Relaxed structures: Cs2Sn2Cl5I

In Cs2Sn2Cl5I, one Cl atom in 20 (site 1 of 3) was replaced by O, Se or Te. All runs used one cell of 40 atoms, in which the atoms and the lattice relaxed.

Cs2Sn2Cl5I (Amm2), relaxed in r2SCAN (our DFT code):
{"group": "Amm2", "cell": {"a": 5.594, "b": 11.895, "c": 11.383}, "sites": [["Cl", "2b", 0.5, 0, 0.2003], ["Cl", "4d", 0, 0.2161, 0.2342], ["Cl", "4e", 0.5, 0.2043, 0.4524], ["Cs", "2a", 0, 0, 0.0045], ["Cs", "2a", 0, 0, 0.4661], ["I", "2b", 0.5, 0, 0.7616], ["Sn", "4e", 0.5, 0.2331, 0.231]]}

Cs2Sn2Cl5I (Amm2), relaxed in PBEsol (our DFT code):
{"group": "Amm2", "cell": {"a": 5.54, "b": 11.748, "c": 11.061}, "sites": [["Cl", "2b", 0.5, 0, 0.1961], ["Cl", "4d", 0, 0.2169, 0.2311], ["Cl", "4e", 0.5, 0.2045, 0.4613], ["Cs", "2a", 0, 0, 0.0038], ["Cs", "2a", 0, 0, 0.464], ["I", "2b", 0.5, 0, 0.7623], ["Sn", "4e", 0.5, 0.235, 0.2283]]}

O substituting for Cl (site 1 of 3) in Cs2Sn2Cl5I (Amm2), 1 in 20, relaxed in r2SCAN (our DFT code):
{"group": "Amm2", "cell": {"a": 11.567, "b": 11.155, "c": 22.753}, "sites": [["Cl", "2a", 0, 0, 0.8374], ["Cl", "2b", 0.5, 0, 0.0962], ["Cl", "2b", 0.5, 0, 0.5923], ["Cl", "4c", 0.1807, 0, 0.4815], ["Cl", "4c", 0.2006, 0, 0.977], ["Cl", "4c", 0.2847, 0, 0.225], ["Cl", "4c", 0.3076, 0, 0.7265], ["Cl", "8f", 0.2054, 0.2464, 0.8686], ["Cl", "8f", 0.2761, 0.2494, 0.1122], ["Cs", "4d", 0, 0.2321, 0.2539], ["Cs", "4d", 0, 0.2464, 0.994], ["Cs", "4e", 0.5, 0.2394, 0.2434], ["Cs", "4e", 0.5, 0.2413, 0.4921], ["I", "2a", 0, 0, 0.1241], ["I", "2a", 0, 0, 0.6394], ["I", "2b", 0.5, 0, 0.3719], ["I", "2b", 0.5, 0, 0.8773], ["O", "2a", 0, 0, 0.3557], ["Sn", "4c", 0.1749, 0, 0.3682], ["Sn", "4c", 0.2283, 0, 0.8658], ["Sn", "4c", 0.2668, 0, 0.6169], ["Sn", "4c", 0.2675, 0, 0.1146]]}

O substituting for Cl (site 1 of 3) in Cs2Sn2Cl5I (Amm2), 1 in 20, relaxed in PBEsol (our DFT code):
{"group": "Amm2", "cell": {"a": 11.403, "b": 11.04, "c": 22.137}, "sites": [["Cl", "2a", 0, 0, 0.833], ["Cl", "2b", 0.5, 0, 0.0947], ["Cl", "2b", 0.5, 0, 0.5903], ["Cl", "4c", 0.183, 0, 0.4858], ["Cl", "4c", 0.2019, 0, 0.9806], ["Cl", "4c", 0.2789, 0, 0.2293], ["Cl", "4c", 0.3073, 0, 0.731], ["Cl", "8f", 0.2084, 0.2473, 0.8677], ["Cl", "8f", 0.2747, 0.2494, 0.1111], ["Cs", "4d", 0, 0.2286, 0.2535], ["Cs", "4d", 0, 0.2466, 0.9934], ["Cs", "4e", 0.5, 0.2389, 0.243], ["Cs", "4e", 0.5, 0.2416, 0.492], ["I", "2a", 0, 0, 0.1229], ["I", "2a", 0, 0, 0.6411], ["I", "2b", 0.5, 0, 0.3715], ["I", "2b", 0.5, 0, 0.8774], ["O", "2a", 0, 0, 0.3518], ["Sn", "4c", 0.1786, 0, 0.3671], ["Sn", "4c", 0.23, 0, 0.8638], ["Sn", "4c", 0.2646, 0, 0.6158], ["Sn", "4c", 0.2656, 0, 0.1135]]}

O substituting for Cl (site 1 of 3) in Cs2Sn2Cl5I (Amm2), 1 in 20, relaxed in HSE06 (our DFT code):
{"group": "Amm2", "cell": {"a": 11.638, "b": 11.205, "c": 23.047}, "sites": [["Cl", "2a", 0, 0, 0.6626], ["Cl", "2b", 0.5, 0, 0.4072], ["Cl", "2b", 0.5, 0, 0.9091], ["Cl", "4c", 0.1761, 0, 0.0194], ["Cl", "4c", 0.1972, 0, 0.524], ["Cl", "4c", 0.291, 0, 0.2768], ["Cl", "4c", 0.3091, 0, 0.7748], ["Cl", "8f", 0.2038, 0.246, 0.6326], ["Cl", "8f", 0.2757, 0.2496, 0.389], ["Cs", "4d", 0, 0.2359, 0.2464], ["Cs", "4d", 0, 0.2458, 0.5034], ["Cs", "4e", 0.5, 0.2391, 0.2522], ["Cs", "4e", 0.5, 0.2404, 0.0077], ["I", "2a", 0, 0, 0.3732], ["I", "2a", 0, 0, 0.8606], ["I", "2b", 0.5, 0, 0.1265], ["I", "2b", 0.5, 0, 0.6218], ["O", "2a", 0, 0, 0.1447], ["Sn", "4c", 0.1726, 0, 0.1307], ["Sn", "4c", 0.2269, 0, 0.6331], ["Sn", "4c", 0.2679, 0, 0.8825], ["Sn", "4c", 0.2689, 0, 0.3853]]}

Se substituting for Cl (site 1 of 3) in Cs2Sn2Cl5I (Amm2), 1 in 20, relaxed in r2SCAN (our DFT code):
{"group": "Amm2", "cell": {"a": 11.704, "b": 11.168, "c": 22.711}, "sites": [["Cl", "2a", 0, 0, 0.849], ["Cl", "2b", 0.5, 0, 0.0953], ["Cl", "2b", 0.5, 0, 0.6047], ["Cl", "4c", 0.2015, 0, 0.9778], ["Cl", "4c", 0.233, 0, 0.4799], ["Cl", "4c", 0.2877, 0, 0.7292], ["Cl", "4c", 0.292, 0, 0.2283], ["Cl", "8f", 0.2334, 0.2493, 0.3671], ["Cl", "8f", 0.2819, 0.2496, 0.6178], ["Cs", "4d", 0, 0.246, 0.4803], ["Cs", "4d", 0, 0.2475, 0.749], ["Cs", "4e", 0.5, 0.2401, 0.4991], ["Cs", "4e", 0.5, 0.2482, 0.735], ["I", "2a", 0, 0, 0.1286], ["I", "2a", 0, 0, 0.6253], ["I", "2b", 0.5, 0, 0.3654], ["I", "2b", 0.5, 0, 0.8825], ["Se", "2a", 0, 0, 0.3514], ["Sn", "4c", 0.2272, 0, 0.3677], ["Sn", "4c", 0.2352, 0, 0.867], ["Sn", "4c", 0.2662, 0, 0.617], ["Sn", "4c", 0.2667, 0, 0.1165]]}

Se substituting for Cl (site 1 of 3) in Cs2Sn2Cl5I (Amm2), 1 in 20, relaxed in PBEsol (our DFT code):
{"group": "Amm2", "cell": {"a": 11.582, "b": 11.056, "c": 22.019}, "sites": [["Cl", "2a", 0, 0, 0.6529], ["Cl", "2b", 0.5, 0, 0.4099], ["Cl", "2b", 0.5, 0, 0.8948], ["Cl", "4c", 0.2029, 0, 0.5165], ["Cl", "4c", 0.24, 0, 0.0161], ["Cl", "4c", 0.2867, 0, 0.2662], ["Cl", "4c", 0.2875, 0, 0.7656], ["Cl", "8f", 0.2348, 0.2498, 0.1356], ["Cl", "8f", 0.2819, 0.2498, 0.884], ["Cs", "4d", 0, 0.2465, 0.0213], ["Cs", "4d", 0, 0.2492, 0.2506], ["Cs", "4e", 0.5, 0.2375, 0.0016], ["Cs", "4e", 0.5, 0.2467, 0.7644], ["I", "2a", 0, 0, 0.3729], ["I", "2a", 0, 0, 0.8746], ["I", "2b", 0.5, 0, 0.1342], ["I", "2b", 0.5, 0, 0.6172], ["Se", "2a", 0, 0, 0.1455], ["Sn", "4c", 0.2304, 0, 0.1353], ["Sn", "4c", 0.2369, 0, 0.6345], ["Sn", "4c", 0.2648, 0, 0.8846], ["Sn", "4c", 0.2655, 0, 0.3855]]}

Se substituting for Cl (site 1 of 3) in Cs2Sn2Cl5I (Amm2), 1 in 20, relaxed in HSE06 (VASP):
{"group": "Amm2", "cell": {"a": 11.723, "b": 11.235, "c": 22.93}, "sites": [["Cl", "2a", 0, 0, 0.8456], ["Cl", "2b", 0.5, 0, 0.093], ["Cl", "2b", 0.5, 0, 0.5995], ["Cl", "4c", 0.1974, 0, 0.9768], ["Cl", "4c", 0.2278, 0, 0.4795], ["Cl", "4c", 0.2947, 0, 0.7285], ["Cl", "4c", 0.2956, 0, 0.2272], ["Cl", "8f", 0.2322, 0.2487, 0.3678], ["Cl", "8f", 0.2825, 0.2496, 0.6173], ["Cs", "4d", 0, 0.245, 0.4808], ["Cs", "4d", 0, 0.2497, 0.7493], ["Cs", "4e", 0.5, 0.2424, 0.4991], ["Cs", "4e", 0.5, 0.2497, 0.7354], ["I", "2a", 0, 0, 0.1302], ["I", "2a", 0, 0, 0.6285], ["I", "2b", 0.5, 0, 0.3663], ["I", "2b", 0.5, 0, 0.8843], ["Se", "2a", 0, 0, 0.3507], ["Sn", "4c", 0.2268, 0, 0.3692], ["Sn", "4c", 0.2345, 0, 0.8675], ["Sn", "4c", 0.2671, 0, 0.618], ["Sn", "4c", 0.2672, 0, 0.1169]]}

Te substituting for Cl (site 1 of 3) in Cs2Sn2Cl5I (Amm2), 1 in 20, relaxed in r2SCAN (our DFT code):
{"group": "Amm2", "cell": {"a": 11.808, "b": 11.15, "c": 22.806}, "sites": [["Cl", "2a", 0, 0, 0.8559], ["Cl", "2b", 0.5, 0, 0.0939], ["Cl", "2b", 0.5, 0, 0.6209], ["Cl", "4c", 0.2101, 0, 0.979], ["Cl", "4c", 0.2539, 0, 0.4798], ["Cl", "4c", 0.2555, 0, 0.7291], ["Cl", "4c", 0.3003, 0, 0.2277], ["Cl", "8f", 0.2436, 0.2496, 0.3702], ["Cl", "8f", 0.2824, 0.2491, 0.6192], ["Cs", "4d", 0, 0.2282, 0.7425], ["Cs", "4d", 0, 0.2433, 0.9778], ["Cs", "4e", 0.5, 0.2386, 0.4993], ["Cs", "4e", 0.5, 0.2454, 0.7342], ["I", "2a", 0, 0, 0.1303], ["I", "2a", 0, 0, 0.6078], ["I", "2b", 0.5, 0, 0.3622], ["I", "2b", 0.5, 0, 0.8784], ["Sn", "4c", 0.2374, 0, 0.8681], ["Sn", "4c", 0.2401, 0, 0.3685], ["Sn", "4c", 0.2653, 0, 0.6165], ["Sn", "4c", 0.2679, 0, 0.1173], ["Te", "2a", 0, 0, 0.3487]]}

Te substituting for Cl (site 1 of 3) in Cs2Sn2Cl5I (Amm2), 1 in 20, relaxed in PBEsol (our DFT code):
{"group": "Amm2", "cell": {"a": 11.711, "b": 11.039, "c": 22.056}, "sites": [["Cl", "2a", 0, 0, 0.8571], ["Cl", "2b", 0.5, 0, 0.0924], ["Cl", "2b", 0.5, 0, 0.6227], ["Cl", "4c", 0.2126, 0, 0.9851], ["Cl", "4c", 0.2469, 0, 0.7346], ["Cl", "4c", 0.2671, 0, 0.4841], ["Cl", "4c", 0.2932, 0, 0.2341], ["Cl", "8f", 0.2436, 0.2499, 0.866], ["Cl", "8f", 0.2827, 0.2495, 0.6167], ["Cs", "4d", 0, 0.2296, 0.7441], ["Cs", "4d", 0, 0.2373, 0.9775], ["Cs", "4e", 0.5, 0.237, 0.4986], ["Cs", "4e", 0.5, 0.2492, 0.7338], ["I", "2a", 0, 0, 0.1293], ["I", "2a", 0, 0, 0.6048], ["I", "2b", 0.5, 0, 0.3627], ["I", "2b", 0.5, 0, 0.875], ["Sn", "4c", 0.2385, 0, 0.866], ["Sn", "4c", 0.2422, 0, 0.3652], ["Sn", "4c", 0.2643, 0, 0.6144], ["Sn", "4c", 0.2659, 0, 0.1155], ["Te", "2a", 0, 0, 0.354]]}

Te substituting for Cl (site 1 of 3) in Cs2Sn2Cl5I (Amm2), 1 in 20, relaxed in HSE06 (VASP):
{"group": "Amm2", "cell": {"a": 11.846, "b": 11.196, "c": 22.994}, "sites": [["Cl", "2a", 0, 0, 0.8525], ["Cl", "2b", 0.5, 0, 0.092], ["Cl", "2b", 0.5, 0, 0.6178], ["Cl", "4c", 0.205, 0, 0.9784], ["Cl", "4c", 0.2524, 0, 0.4796], ["Cl", "4c", 0.2603, 0, 0.7289], ["Cl", "4c", 0.3022, 0, 0.2267], ["Cl", "8f", 0.2429, 0.2492, 0.371], ["Cl", "8f", 0.2828, 0.2492, 0.6186], ["Cs", "4d", 0, 0.2318, 0.7426], ["Cs", "4d", 0, 0.2457, 0.9778], ["Cs", "4e", 0.5, 0.24, 0.4993], ["Cs", "4e", 0.5, 0.2456, 0.7338], ["I", "2a", 0, 0, 0.131], ["I", "2a", 0, 0, 0.6102], ["I", "2b", 0.5, 0, 0.3625], ["I", "2b", 0.5, 0, 0.8799], ["Sn", "4c", 0.2368, 0, 0.8689], ["Sn", "4c", 0.2403, 0, 0.3698], ["Sn", "4c", 0.2656, 0, 0.6175], ["Sn", "4c", 0.2682, 0, 0.1175], ["Te", "2a", 0, 0, 0.3492]]}
